Relaxed surfaces of CdIn2O4 (Fd-3m)

Miller indices refer to the conventional cell with roughly a = 9.2 Å. A slab's termination, or an adsorbate's site, needn't be the most stable one. Unless it was free, the lattice is the bulk crystal's, which may come from another functional.

A (100) slab (12 Cd, 24 In and 48 O atoms), relaxed in r2SCAN:
84
Lattice="9.2006 0 0 0 9.2006 0 0 0 28.1809" pbc="T T F"
Cd 1.15 8.051 7.958
O 2.067 2.39 8.224
O 0.233 4.511 8.224
O 6.811 7.134 8.224
O 4.69 8.968 8.224
In 6.765 0.024 8.441
O 8.978 0.222 8.362
In 9.176 2.435 8.442
In 2.324 4.465 8.442
O 2.522 6.679 8.362
In 4.735 6.877 8.441
O 7.085 2.115 8.471
O 4.416 4.785 8.471
Cd 3.467 1.167 9.359
Cd 8.034 5.733 9.359
O 7.023 0.128 10.596
O 9.071 2.177 10.597
In 6.877 2.322 10.615
In 4.624 4.578 10.615
O 2.43 4.724 10.597
O 4.478 6.772 10.596
In 9.166 0.033 10.704
O 4.702 2.403 10.745
O 6.799 4.498 10.745
In 2.335 6.867 10.704
O 0.148 7.047 10.689
O 2.152 9.054 10.689
Cd 1.15 3.45 11.834
Cd 5.75 8.051 11.834
O 6.77 2.426 12.812
O 4.731 4.474 12.812
In 2.304 0.008 12.925
In 4.594 2.299 12.927
In 6.906 4.602 12.927
In 9.196 6.892 12.925
O 2.173 7.032 12.851
O 0.127 9.069 12.851
O 4.467 0.122 13.069
O 2.421 2.168 13.067
O 9.08 4.733 13.067
O 7.034 6.779 13.069
Cd 8.02 1.15 14.09
Cd 3.481 5.75 14.09
O 2.421 0.133 15.114
O 4.467 2.179 15.112
O 7.034 4.722 15.112
O 9.08 6.768 15.114
In 4.594 0.002 15.254
In 2.304 2.292 15.256
O 0.127 2.432 15.33
O 2.173 4.469 15.33
In 9.196 4.609 15.256
In 6.906 6.899 15.254
O 4.731 7.027 15.368
O 6.77 9.074 15.368
Cd 5.75 3.45 16.347
Cd 1.15 8.051 16.347
O 6.799 7.003 17.436
O 4.702 9.098 17.436
In 9.166 2.267 17.476
O 2.152 2.447 17.492
O 0.148 4.454 17.492
In 2.335 4.634 17.476
O 9.071 0.123 17.584
O 7.023 2.172 17.585
O 4.478 4.729 17.585
O 2.43 6.777 17.584
In 4.624 6.922 17.566
In 6.877 9.179 17.566
Cd 3.467 1.133 18.822
Cd 8.034 5.767 18.822
O 7.085 0.185 19.71
In 6.765 2.276 19.74
In 4.735 4.624 19.74
O 4.416 6.716 19.71
In 2.324 7.035 19.739
In 9.176 9.066 19.739
O 8.978 2.078 19.819
O 2.522 4.822 19.819
O 4.69 2.533 19.957
O 6.811 4.367 19.957
O 0.233 6.99 19.957
O 2.067 9.111 19.957
Cd 1.15 3.45 20.223

A (100) slab (6 Cd, 12 In and 24 O atoms), relaxed in r2SCAN with the first 14 atoms held:
42
Lattice="6.5058 0 0 0 6.5058 0 0 0 27.1516" pbc="T T F"
O 1.626 1.797 11.79
O 1.626 4.709 11.79
In 0 3.253 11.911
In 3.253 3.253 11.911
O 4.879 1.797 12.032
O 4.879 4.709 12.032
Cd 1.626 0 13.061
O 3.424 3.253 14.09
O 6.335 3.253 14.09
In 4.879 1.626 14.211
In 4.879 4.879 14.211
O 3.424 0 14.332
O 6.335 0 14.332
Cd 1.626 3.253 15.361
O 4.879 1.365 7.252
O 4.879 5.14 7.252
In 3.289 0 7.403
In 6.469 0 7.403
O 1.626 1.355 7.422
O 1.626 5.151 7.422
Cd 4.879 3.253 8.298
O 0.197 0 9.586
O 3.056 0 9.586
In 1.626 1.649 9.563
In 1.626 4.857 9.563
O 0.15 3.253 9.746
O 3.103 3.253 9.746
Cd 4.879 0 10.704
In 0.023 0 16.451
In 3.23 0 16.451
O 4.879 1.421 16.513
O 4.879 5.085 16.513
O 1.626 1.443 16.652
O 1.626 5.063 16.652
Cd 4.879 3.253 17.768
In 1.626 1.736 18.774
In 1.626 4.769 18.774
O 0.32 0 18.861
O 2.933 0 18.861
O 0.193 3.253 19.023
O 3.06 3.253 19.023
Cd 4.879 0 19.349

A (311) slab (8 Cd, 16 In and 32 O atoms), relaxed in r2SCAN with the first 22 atoms held:
56
Lattice="6.5058 0 0 -3.2529 10.7887 0 0 0 25.4764" pbc="T T F"
In 0 2.942 10.767
In 3.253 2.942 10.767
In 1.626 8.337 10.767
Cd -1.626 6.375 11.114
O 1.626 4.311 11.278
O 4.879 4.208 11.497
O 0.171 9.756 11.57
O 3.082 9.756 11.57
In 4.879 0.49 12.154
O -0.171 2.013 12.738
O 3.424 2.013 12.738
O 1.626 7.562 12.811
O -1.626 7.459 13.029
Cd 1.626 5.394 13.194
In 4.879 3.433 13.541
In 0 8.827 13.541
In 3.253 8.827 13.541
Cd 1.626 1.471 13.888
O 1.626 10.195 14.052
O -0.171 4.852 14.344
O 3.424 4.852 14.344
O -1.626 10.092 14.271
O 3.021 1.357 7.001
O -1.615 6.685 7.238
O 1.665 6.632 7.533
Cd 4.93 4.721 7.941
In 1.772 2.48 8.01
In -0.023 7.82 8.028
In 3.321 7.872 8.045
Cd 4.158 0.384 8.466
O -1.58 9.187 8.469
O 0.255 3.786 8.632
O 1.616 9.172 8.671
O 3.131 3.953 8.805
In 1.663 5.442 9.369
O 1.633 1.664 9.985
O 0.176 6.878 9.975
O 3.099 6.947 9.99
O 4.864 1.583 10.194
Cd -1.656 10.232 10.416
In -1.59 6.321 14.995
O 3.453 7.86 15.491
O 4.8 2.614 15.577
O -0.184 7.938 15.557
O 1.646 2.518 15.811
Cd 4.722 0.467 16.131
In 3.186 3.946 16.262
In -1.671 9.341 16.292
Cd 1.643 7.084 16.352
In -0.074 3.882 16.59
O 4.801 5.213 16.805
O 1.613 5.116 16.967
O 3.271 10.464 17.031
O -0.394 10.744 17.2
In 1.29 1.254 17.566
O 0.106 2.664 18.261
